Relaxed structures from a DFT study of La on Hf's site next to a vacancy of O in HfO2 (P21/c)

They can include metastable forms and reference structures, such as a clean host or a free molecule. Learned potentials proposed many of the starting structures, and made any amorphous part.

A periodic cell (Hf47LaO95, charge -2, net moment 1 μB), relaxed in HSE06:
143
Lattice="-4.2489 10.3633 -5.2169 4.2489 10.3633 5.2169 11.0918 -5.1816 -5.2374" pbc="T T T"
Hf 7.739 5.523 -9.043
O 6.112 6.493 -7.91
O 6.618 3.808 -7.719
O 6.657 9.078 -7.722
O 8.609 6.195 -7.21
O 8.47 0.882 -7.043
O 3.351 6.03 -7.016
O 8.435 11.275 -6.984
Hf 5.097 4.96 -6.761
Hf 5.076 10.148 -6.756
Hf 7.318 7.564 -6.376
Hf 7.287 2.375 -6.329
Hf 2.191 7.551 -6.299
O 9.03 8.657 -6.059
O 9.021 -1.709 -6.042
O 3.92 3.437 -6.045
O 8.987 3.498 -6.05
O -1.186 8.625 -6.039
O 3.911 8.638 -6.026
O 10.726 -3.93 -5.406
O 10.825 1.306 -5.364
O 0.737 11.499 -5.365
O 5.739 1.248 -5.348
O 0.628 6.42 -5.33
O 5.75 6.436 -5.343
O 10.845 6.451 -5.324
O 5.734 11.618 -5.333
O 10.852 11.64 -5.339
O 6.22 3.927 -5.117
O 1.128 9.048 -5.088
O 6.231 9.1 -5.127
O 8.069 6.86 -4.5
O 8.042 1.729 -4.433
O 2.945 6.898 -4.417
O 2.963 12.077 -4.416
O 8.037 12.102 -4.398
Hf 9.857 -2.387 -4.152
Hf 9.753 2.822 -4.161
Hf 9.768 7.98 -4.154
Hf 4.657 2.801 -4.145
Hf -0.464 7.999 -4.128
Hf 4.679 7.964 -4.149
Hf 4.656 13.174 -4.133
Hf 9.774 13.185 -4.137
La -0.713 12.971 -4.032
Hf 6.891 0.208 -3.701
Hf 11.956 0.266 -3.702
Hf 1.76 5.39 -3.698
Hf 6.866 5.396 -3.713
Hf 11.973 5.406 -3.709
Hf 1.824 10.546 -3.691
Hf 6.882 10.574 -3.712
Hf 11.976 10.58 -3.708
Hf 6.887 15.781 -3.702
O 3.494 4.327 -3.452
O -1.576 9.578 -3.47
O 8.609 -0.869 -3.427
O 8.582 4.313 -3.421
O 3.52 9.47 -3.413
O 8.588 9.477 -3.429
O 3.463 14.663 -3.411
O 8.582 14.681 -3.428
O 5.31 1.329 -2.743
O 10.386 1.374 -2.73
O 0.184 6.51 -2.73
O 5.308 6.502 -2.725
O 10.404 6.522 -2.731
O 5.332 11.693 -2.734
O 10.4 11.675 -2.741
O 5.302 16.879 -2.728
O 0.366 11.551 -2.571
O 5.788 -1.341 -2.499
O 5.786 3.833 -2.525
O 0.634 3.859 -2.539
O 10.893 3.865 -2.513
O 0.686 8.988 -2.493
O 5.817 9.007 -2.512
O 10.896 9.026 -2.491
O 5.781 14.208 -2.506
O 0.71 14.266 -2.377
O 2.527 0.879 -1.859
O 7.62 0.872 -1.822
O 12.706 6.045 -1.828
O 2.496 6.052 -1.808
O 7.623 6.061 -1.838
O 7.612 11.207 -1.807
O 2.627 11.274 -1.809
O 2.511 16.427 -1.808
Hf 4.225 -0.23 -1.535
Hf 4.198 4.912 -1.513
Hf -0.897 4.979 -1.531
Hf 9.332 4.972 -1.534
Hf -0.876 10.148 -1.539
Hf 4.261 10.14 -1.524
Hf 9.332 10.131 -1.529
Hf 4.218 15.335 -1.534
Hf -0.908 15.375 -1.505
Hf 1.27 2.321 -1.115
Hf 6.429 2.38 -1.079
Hf 11.529 2.398 -1.081
Hf 6.427 7.529 -1.084
Hf 1.332 7.555 -1.09
Hf 11.574 7.562 -1.08
Hf 1.358 12.734 -1.066
Hf 6.451 12.738 -1.1
Hf 1.332 17.931 -1.089
O 2.947 3.448 -0.933
O 8.172 3.457 -0.813
O 13.246 3.473 -0.805
O 3.054 8.649 -0.814
O 8.152 8.62 -0.815
O 3.066 13.835 -0.786
O 4.836 6.437 -0.11
O 9.985 6.439 -0.121
O 4.897 11.616 -0.115
O 5.391 3.947 0.047
O 10.462 3.942 0.111
O 0.221 4.008 0.071
O 0.227 9.128 0.107
O 5.367 9.096 0.103
O 10.455 9.103 0.112
O 5.376 14.28 0.1
O 0.222 19.476 0.09
O 0.225 14.289 0.158
O 7.172 6.864 0.789
O 12.303 6.914 0.801
O 2.029 6.971 0.817
O 2.079 12.081 0.811
O 7.194 12.081 0.785
O 2.058 17.283 0.812
Hf 3.785 7.989 1.078
Hf 8.886 7.97 1.072
Hf 3.798 13.181 1.085
Hf 5.961 5.347 1.523
Hf 6.016 10.58 1.51
O 2.597 4.54 1.836
O 2.6 9.493 1.797
O 7.726 9.476 1.78
O 2.587 14.67 1.801
O 4.443 6.545 2.508
O 4.423 11.674 2.469
O 4.93 9.034 2.703
Hf 3.343 10.126 3.682

A periodic cell (Hf47LaO95, charge +2, net moment 1 μB), relaxed in HSE06:
143
Lattice="-4.2489 10.3633 -5.2169 4.2489 10.3633 5.2169 11.0918 -5.1816 -5.2374" pbc="T T T"
Hf 7.604 5.217 -8.843
O 6.152 6.486 -7.908
O 6.65 9.036 -7.752
O 6.651 3.848 -7.716
O 8.657 6.351 -7.409
O 8.451 0.887 -7.044
O 3.346 6.018 -7.012
O 8.441 11.278 -7.021
Hf 5.077 10.158 -6.751
Hf 5.036 4.962 -6.715
Hf 7.28 2.37 -6.287
Hf 2.209 7.547 -6.306
Hf 7.315 7.579 -6.337
O 8.967 3.554 -6.071
O 9.105 -1.752 -6.045
O 3.912 3.415 -6.029
O 3.93 8.628 -6.042
O -1.205 8.679 -6.034
O 9.008 8.688 -6.028
O 10.823 1.278 -5.367
O 5.731 1.248 -5.322
O 0.618 6.447 -5.34
O 5.75 6.435 -5.334
O 10.848 6.444 -5.34
O 0.757 11.497 -5.345
O 5.723 11.612 -5.339
O 10.843 11.623 -5.349
O 6.207 3.919 -5.126
O 1.14 9.047 -5.107
O 6.241 9.094 -5.132
O 8.057 1.726 -4.45
O 8.111 6.805 -4.55
O 2.944 6.913 -4.415
O 2.961 12.095 -4.412
O 8.019 12.074 -4.427
Hf 9.763 2.839 -4.167
Hf 4.685 7.964 -4.15
Hf 9.775 7.985 -4.157
Hf 9.706 13.124 -4.163
Hf 9.773 -2.362 -4.124
Hf 4.641 2.79 -4.124
Hf -0.46 7.987 -4.145
La -0.657 12.978 -4.051
Hf 4.661 13.173 -4.134
Hf 6.879 0.224 -3.71
Hf 11.955 0.282 -3.698
Hf 1.771 5.414 -3.733
Hf 6.879 5.379 -3.719
Hf 11.991 5.4 -3.708
Hf 1.847 10.553 -3.691
Hf 6.869 10.556 -3.697
Hf 11.95 10.583 -3.728
Hf 6.878 15.757 -3.714
O 3.501 4.353 -3.471
O -1.614 9.62 -3.512
O 8.605 -0.863 -3.446
O 8.585 4.3 -3.412
O 3.526 9.471 -3.425
O 8.58 9.456 -3.402
O 3.467 14.674 -3.423
O 8.609 14.676 -3.415
O 5.291 1.316 -2.718
O 10.379 1.374 -2.736
O 0.187 6.519 -2.739
O 5.3 6.477 -2.719
O 10.456 6.527 -2.726
O 5.327 11.687 -2.728
O 10.392 11.71 -2.725
O 5.315 16.877 -2.738
O 0.59 3.908 -2.602
O 0.358 11.567 -2.6
O 5.815 -1.354 -2.513
O 5.793 3.826 -2.533
O 10.907 3.873 -2.525
O 0.639 9 -2.505
O 5.815 8.991 -2.514
O 10.909 9.041 -2.497
O 5.794 14.203 -2.518
O 0.68 14.242 -2.434
O 7.646 6.09 -1.862
O 7.615 0.867 -1.828
O 2.467 5.983 -1.778
O 12.787 6.08 -1.818
O 7.607 11.214 -1.791
O 2.607 11.257 -1.81
O 2.507 16.427 -1.814
Hf -0.947 5.038 -1.558
Hf 4.238 4.959 -1.56
Hf 4.227 15.347 -1.557
Hf 4.344 -0.272 -1.5
Hf 9.339 4.977 -1.537
Hf 4.25 10.139 -1.539
Hf 9.327 10.136 -1.525
Hf -0.855 10.178 -1.542
Hf -0.917 15.365 -1.521
O 2.541 0.96 -1.431
Hf 1.132 2.543 -1.262
Hf 6.451 2.388 -1.078
Hf 11.508 2.39 -1.105
O 2.956 3.282 -1.053
Hf 6.448 7.532 -1.089
Hf 1.331 7.554 -1.098
Hf 11.571 7.57 -1.098
Hf 1.348 12.735 -1.084
Hf 6.433 12.736 -1.095
Hf 1.341 17.913 -1.096
O 8.17 3.475 -0.81
O 13.244 3.47 -0.824
O 3.057 8.627 -0.826
O 8.144 8.653 -0.774
O 3.054 13.838 -0.817
O 4.854 6.445 -0.125
O 10.009 6.454 -0.121
O 4.883 11.61 -0.115
O 0.062 1.284 0.023
O 5.326 3.942 0.034
O 0.306 3.929 0.089
O 10.474 3.939 0.098
O 0.238 9.125 0.094
O 5.363 9.109 0.106
O 10.48 9.1 0.107
O 0.228 14.282 0.134
O 5.365 14.299 0.079
O 0.189 19.439 0.104
O 7.176 6.883 0.795
O 12.349 6.885 0.788
O 2.026 6.97 0.811
O 2.083 12.074 0.794
O 2.049 17.304 0.813
O 7.143 12.096 0.881
Hf 3.759 13.199 1.02
Hf 3.777 7.969 1.068
Hf 8.883 7.984 1.076
Hf 5.973 5.356 1.511
Hf 5.984 10.531 1.458
O 2.564 4.471 1.811
O 2.641 9.501 1.828
O 2.57 14.694 1.782
O 7.712 9.531 1.851
O 4.441 6.549 2.495
O 4.487 11.704 2.489
O 4.962 9.074 2.733
Hf 3.347 10.112 3.691

A periodic cell (Hf47LaO95, charge +1), relaxed in HSE06:
143
Lattice="-4.2489 10.3633 -5.2169 4.2489 10.3633 5.2169 11.0918 -5.1816 -5.2374" pbc="T T T"
Hf 7.612 5.218 -8.845
O 6.155 6.485 -7.916
O 6.651 3.844 -7.718
O 6.65 9.032 -7.749
O 8.652 6.335 -7.387
O 8.462 0.87 -7.03
O 3.348 6.039 -7.024
O 8.439 11.282 -7.014
Hf 5.075 10.155 -6.757
Hf 5.033 4.969 -6.721
Hf 7.286 2.356 -6.291
Hf 2.188 7.572 -6.314
Hf 7.312 7.575 -6.334
O 8.968 3.546 -6.078
O 9.086 -1.752 -6.044
O 3.909 3.43 -6.034
O -1.191 8.613 -6.045
O 3.918 8.643 -6.038
O 9.004 8.684 -6.018
O 10.825 1.284 -5.372
O 0.723 11.505 -5.363
O 5.732 1.241 -5.328
O 0.619 6.444 -5.341
O 5.748 6.435 -5.339
O 10.841 6.444 -5.341
O 5.724 11.608 -5.34
O 10.839 11.623 -5.339
O 6.208 3.919 -5.126
O 1.123 9.055 -5.101
O 6.236 9.09 -5.129
O 8.103 6.809 -4.539
O 8.053 1.724 -4.448
O 2.95 6.905 -4.44
O 2.955 12.077 -4.424
O 8.018 12.076 -4.423
Hf 9.758 2.834 -4.168
Hf -0.459 7.979 -4.151
Hf 9.773 7.984 -4.153
Hf 9.71 13.125 -4.162
Hf 9.793 -2.357 -4.141
Hf 4.645 2.798 -4.13
Hf 4.676 7.966 -4.147
Hf 4.656 13.167 -4.137
La -0.635 13.007 -4.046
Hf 6.869 0.215 -3.703
Hf 11.956 0.274 -3.707
Hf 1.773 5.419 -3.735
Hf 6.869 5.383 -3.711
Hf 11.986 5.398 -3.705
Hf 1.837 10.543 -3.7
Hf 6.866 10.557 -3.697
Hf 11.961 10.576 -3.714
Hf 6.881 15.758 -3.713
O 3.487 4.333 -3.453
O -1.606 9.63 -3.529
O 8.604 -0.872 -3.446
O 8.58 4.299 -3.415
O 3.513 9.458 -3.408
O 8.58 9.46 -3.408
O 3.469 14.664 -3.419
O 8.607 14.674 -3.414
O 5.299 1.329 -2.732
O 10.381 1.369 -2.742
O 0.183 6.504 -2.744
O 5.308 6.497 -2.726
O 10.448 6.522 -2.726
O 5.324 11.688 -2.728
O 10.4 11.705 -2.723
O 5.314 16.876 -2.738
O 0.624 3.882 -2.598
O 0.359 11.557 -2.598
O 5.788 -1.336 -2.513
O 5.784 3.837 -2.526
O 10.898 3.867 -2.522
O 0.633 8.992 -2.502
O 5.812 9.006 -2.506
O 10.905 9.034 -2.496
O 5.797 14.204 -2.52
O 0.681 14.238 -2.423
O 7.64 6.082 -1.853
O 7.621 0.87 -1.835
O 2.493 6.056 -1.826
O 12.777 6.07 -1.815
O 7.613 11.216 -1.801
O 2.61 11.261 -1.813
O 2.503 16.409 -1.808
O 2.476 0.874 -1.704
Hf 4.23 15.338 -1.553
Hf 4.228 -0.233 -1.531
Hf 4.214 4.947 -1.534
Hf -0.917 5.007 -1.547
Hf 9.33 4.97 -1.535
Hf 4.253 10.14 -1.517
Hf 9.325 10.129 -1.525
Hf -0.854 10.176 -1.541
Hf -0.92 15.364 -1.51
Hf 1.246 2.479 -1.3
Hf 6.438 2.379 -1.086
Hf 11.51 2.391 -1.104
Hf 6.438 7.537 -1.085
Hf 1.334 7.556 -1.097
Hf 11.572 7.562 -1.096
Hf 1.353 12.728 -1.082
Hf 6.435 12.731 -1.094
Hf 1.338 17.902 -1.095
O 2.936 3.449 -0.936
O 8.168 3.463 -0.813
O 13.24 3.474 -0.816
O 8.156 8.632 -0.796
O 3.043 8.653 -0.801
O 3.053 13.834 -0.815
O 4.849 6.442 -0.118
O 10.014 6.442 -0.12
O 4.886 11.615 -0.105
O 0.128 1.305 0.03
O 5.364 3.941 0.049
O 0.291 3.935 0.078
O 10.468 3.933 0.101
O 0.23 9.129 0.1
O 5.365 9.104 0.122
O 10.482 9.092 0.106
O 0.228 14.281 0.142
O 5.363 14.299 0.074
O 0.186 19.443 0.104
O 7.18 6.872 0.793
O 12.363 6.873 0.779
O 2.037 6.95 0.802
O 2.074 12.072 0.795
O 7.159 12.098 0.839
O 2.04 17.302 0.827
Hf 3.765 13.19 1.028
Hf 3.789 7.976 1.076
Hf 8.891 7.976 1.072
Hf 5.979 5.356 1.514
Hf 6.01 10.563 1.529
O 2.619 9.486 1.839
O 7.722 9.502 1.796
O 2.582 14.685 1.792
O 2.548 4.46 1.851
O 4.44 6.528 2.499
O 4.413 11.708 2.479
O 4.927 9.036 2.728
Hf 3.354 10.114 3.682

A periodic cell (Hf47LaO95, net moment 1 μB), relaxed in HSE06:
143
Lattice="-4.2489 10.3633 -5.2169 4.2489 10.3633 5.2169 11.0918 -5.1816 -5.2374" pbc="T T T"
Hf 7.658 5.333 -8.945
O 6.178 6.514 -7.952
O 6.68 3.875 -7.745
O 6.644 9.042 -7.739
O 8.622 6.258 -7.281
O 8.473 0.876 -7.038
O 3.366 6.044 -7.03
O 8.438 11.276 -7.002
Hf 5.077 10.159 -6.755
Hf 5.068 4.968 -6.749
Hf 7.297 2.375 -6.315
Hf 2.193 7.563 -6.31
Hf 7.318 7.576 -6.338
O 3.924 3.439 -6.05
O 8.991 3.517 -6.071
O 9.045 -1.729 -6.045
O -1.182 8.61 -6.047
O 3.918 8.645 -6.037
O 9.017 8.674 -6.031
O 10.832 1.276 -5.366
O 5.753 6.439 -5.357
O 0.734 11.497 -5.37
O 10.929 -3.938 -5.329
O 5.738 1.252 -5.34
O 0.626 6.434 -5.337
O 10.843 6.446 -5.334
O 5.733 11.614 -5.337
O 10.847 11.629 -5.341
O 6.221 3.927 -5.137
O 1.127 9.051 -5.099
O 6.235 9.1 -5.125
O 8.083 6.847 -4.505
O 8.049 1.73 -4.449
O 2.95 6.904 -4.434
O 2.96 12.078 -4.423
O 8.032 12.095 -4.411
Hf 9.771 -2.356 -4.151
Hf 9.76 2.827 -4.166
Hf 9.774 7.988 -4.152
Hf 9.744 13.152 -4.159
Hf 4.654 2.804 -4.142
Hf -0.457 7.984 -4.143
Hf 4.678 7.97 -4.149
La -0.657 12.992 -4.061
Hf 4.657 13.17 -4.136
Hf 6.869 0.223 -3.708
Hf 11.958 0.265 -3.7
Hf 1.773 5.408 -3.718
Hf 6.871 5.389 -3.715
Hf 11.982 5.402 -3.71
Hf 1.833 10.544 -3.696
Hf 6.875 10.569 -3.702
Hf 11.974 10.581 -3.713
Hf 6.878 15.764 -3.709
O 3.501 4.343 -3.467
O -1.598 9.61 -3.513
O 8.596 -0.863 -3.44
O 8.586 4.308 -3.425
O 3.519 9.465 -3.411
O 8.591 9.481 -3.418
O 3.473 14.666 -3.419
O 8.61 14.687 -3.428
O 5.299 1.332 -2.739
O 10.384 1.369 -2.736
O 0.185 6.503 -2.737
O 5.313 6.503 -2.734
O 10.427 6.527 -2.729
O 5.33 11.695 -2.729
O 10.41 11.715 -2.729
O 5.314 16.878 -2.733
O 0.639 3.863 -2.553
O 0.36 11.555 -2.59
O 5.791 -1.338 -2.511
O 5.792 3.835 -2.536
O 10.898 3.866 -2.519
O 0.653 8.989 -2.502
O 5.817 9.011 -2.508
O 10.902 9.038 -2.496
O 5.796 14.21 -2.512
O 0.698 14.252 -2.406
O 7.621 0.875 -1.835
O 2.499 6.057 -1.822
O 7.629 6.066 -1.843
O 12.741 6.062 -1.821
O 7.614 11.217 -1.8
O 2.617 11.265 -1.812
O 2.509 16.414 -1.811
O 2.475 0.846 -1.74
Hf 4.233 -0.239 -1.534
Hf 4.212 4.935 -1.533
Hf -0.905 4.99 -1.54
Hf 9.33 4.97 -1.537
Hf 4.258 10.141 -1.519
Hf 9.327 10.136 -1.526
Hf -0.862 10.167 -1.54
Hf 4.226 15.337 -1.544
Hf -0.908 15.366 -1.511
Hf 1.25 2.409 -1.21
Hf 6.436 2.381 -1.087
Hf 11.523 2.395 -1.095
Hf 6.435 7.535 -1.087
Hf 1.335 7.554 -1.094
Hf 11.557 7.563 -1.099
Hf 1.357 12.732 -1.078
Hf 6.443 12.737 -1.094
Hf 1.339 17.911 -1.1
O 2.95 3.451 -0.958
O 8.175 3.457 -0.817
O 13.253 3.473 -0.815
O 3.05 8.65 -0.81
O 8.158 8.628 -0.808
O 3.064 13.832 -0.805
O 4.846 6.441 -0.118
O 9.996 6.44 -0.122
O 4.895 11.616 -0.109
O 5.383 3.946 0.04
O 0.256 3.928 0.098
O 10.47 3.936 0.105
O 0.232 9.125 0.102
O 5.367 9.103 0.116
O 10.468 9.102 0.106
O 0.232 14.286 0.148
O 5.371 14.292 0.091
O 0.224 19.448 0.094
O 7.177 6.874 0.792
O 12.317 6.901 0.787
O 2.034 6.956 0.81
O 2.076 12.081 0.802
O 7.175 12.097 0.824
O 2.053 17.291 0.816
Hf 3.786 7.983 1.077
Hf 8.889 7.975 1.071
Hf 3.783 13.185 1.054
Hf 5.974 5.353 1.513
Hf 6.013 10.57 1.524
O 2.565 4.482 1.847
O 2.612 9.497 1.811
O 7.728 9.498 1.787
O 2.594 14.682 1.795
O 4.442 6.533 2.499
O 4.423 11.698 2.472
O 4.923 9.034 2.717
Hf 3.347 10.13 3.683

A periodic cell (Hf47LaO95, charge -1), relaxed in HSE06:
143
Lattice="-4.2489 10.3633 -5.2169 4.2489 10.3633 5.2169 11.0918 -5.1816 -5.2374" pbc="T T T"
Hf 7.73 5.452 -9.027
O 6.19 6.514 -7.969
O 6.633 3.83 -7.726
O 6.641 9.047 -7.732
O 8.607 6.216 -7.232
O 8.473 0.878 -7.041
O 3.37 6.047 -7.033
O 8.432 11.271 -6.989
Hf 5.09 4.957 -6.766
Hf 5.076 10.158 -6.754
Hf 7.29 2.376 -6.327
Hf 2.194 7.555 -6.304
Hf 7.319 7.569 -6.35
O 8.991 3.502 -6.062
O 9.018 -1.718 -6.044
O 3.922 3.446 -6.049
O -1.183 8.615 -6.042
O 3.914 8.644 -6.033
O 9.021 8.665 -6.041
O 10.799 -3.941 -5.378
O 10.829 1.287 -5.363
O 5.754 6.439 -5.366
O 0.74 11.495 -5.369
O 5.735 1.253 -5.345
O 0.628 6.425 -5.331
O 10.84 6.448 -5.327
O 5.735 11.617 -5.334
O 10.851 11.639 -5.34
O 6.22 3.929 -5.127
O 1.127 9.048 -5.093
O 6.232 9.103 -5.125
O 8.07 6.859 -4.494
O 8.042 1.73 -4.439
O 2.948 6.899 -4.428
O 2.961 12.077 -4.419
O 8.037 12.104 -4.398
Hf 9.778 -2.359 -4.158
Hf 9.755 2.82 -4.164
Hf 4.677 7.968 -4.151
Hf 9.769 7.986 -4.15
Hf 4.655 2.807 -4.144
Hf -0.459 7.987 -4.135
La -0.669 12.986 -4.053
Hf 4.655 13.172 -4.133
Hf 9.768 13.176 -4.143
Hf 6.87 0.222 -3.706
Hf 11.956 0.261 -3.699
Hf 1.765 5.396 -3.703
Hf 6.868 5.391 -3.716
Hf 11.972 5.403 -3.711
Hf 1.828 10.545 -3.691
Hf 6.88 10.576 -3.705
Hf 11.977 10.581 -3.709
Hf 6.877 15.771 -3.704
O 3.499 4.339 -3.462
O -1.593 9.59 -3.492
O 8.591 -0.864 -3.433
O 8.584 4.311 -3.425
O 3.518 9.466 -3.411
O 8.587 9.481 -3.422
O 3.469 14.665 -3.413
O 8.594 14.691 -3.436
O 5.299 1.331 -2.741
O 10.383 1.366 -2.732
O 0.182 6.507 -2.731
O 5.312 6.504 -2.737
O 10.409 6.523 -2.73
O 5.331 11.697 -2.73
O 10.405 11.687 -2.737
O 5.308 16.879 -2.728
O 0.363 11.55 -2.576
O 5.789 -1.34 -2.504
O 5.79 3.833 -2.534
O 0.636 3.864 -2.535
O 10.894 3.862 -2.515
O 0.666 8.987 -2.498
O 5.816 9.01 -2.509
O 10.894 9.029 -2.494
O 5.79 14.212 -2.506
O 0.711 14.266 -2.382
O 2.486 0.842 -1.787
O 7.619 0.874 -1.829
O 2.499 6.059 -1.815
O 7.622 6.059 -1.838
O 12.713 6.051 -1.825
O 7.611 11.214 -1.8
O 2.623 11.271 -1.811
O 2.512 16.423 -1.81
Hf 4.232 -0.239 -1.532
Hf 4.206 4.924 -1.525
Hf -0.898 4.979 -1.533
Hf 9.328 4.968 -1.536
Hf 4.259 10.141 -1.52
Hf 9.327 10.136 -1.527
Hf -0.873 10.157 -1.537
Hf 4.219 15.335 -1.535
Hf -0.907 15.37 -1.506
Hf 1.269 2.351 -1.144
Hf 6.433 2.382 -1.083
Hf 11.53 2.397 -1.084
Hf 6.43 7.532 -1.087
Hf 1.332 7.554 -1.091
Hf 11.551 7.561 -1.095
Hf 1.358 12.733 -1.069
Hf 6.446 12.74 -1.094
Hf 1.335 17.921 -1.096
O 2.955 3.453 -0.951
O 8.175 3.453 -0.816
O 13.257 3.47 -0.808
O 8.153 8.623 -0.812
O 3.049 8.651 -0.811
O 3.065 13.833 -0.791
O 4.839 6.442 -0.116
O 9.985 6.438 -0.121
O 4.896 11.616 -0.112
O 5.398 3.954 0.038
O 10.465 3.939 0.109
O 0.218 3.962 0.098
O 0.227 9.125 0.105
O 5.365 9.1 0.11
O 10.456 9.105 0.109
O 5.373 14.285 0.1
O 0.24 19.472 0.093
O 0.226 14.289 0.156
O 7.173 6.871 0.792
O 12.296 6.917 0.795
O 2.03 6.96 0.814
O 2.075 12.081 0.809
O 7.183 12.092 0.809
O 2.058 17.283 0.813
Hf 3.782 7.985 1.077
Hf 8.884 7.973 1.073
Hf 3.792 13.181 1.078
Hf 5.968 5.352 1.519
Hf 6.01 10.574 1.518
O 2.579 4.508 1.846
O 2.598 9.494 1.8
O 7.726 9.489 1.784
O 2.589 14.671 1.803
O 4.441 6.537 2.503
O 4.419 11.681 2.468
O 4.919 9.031 2.709
Hf 3.335 10.132 3.678
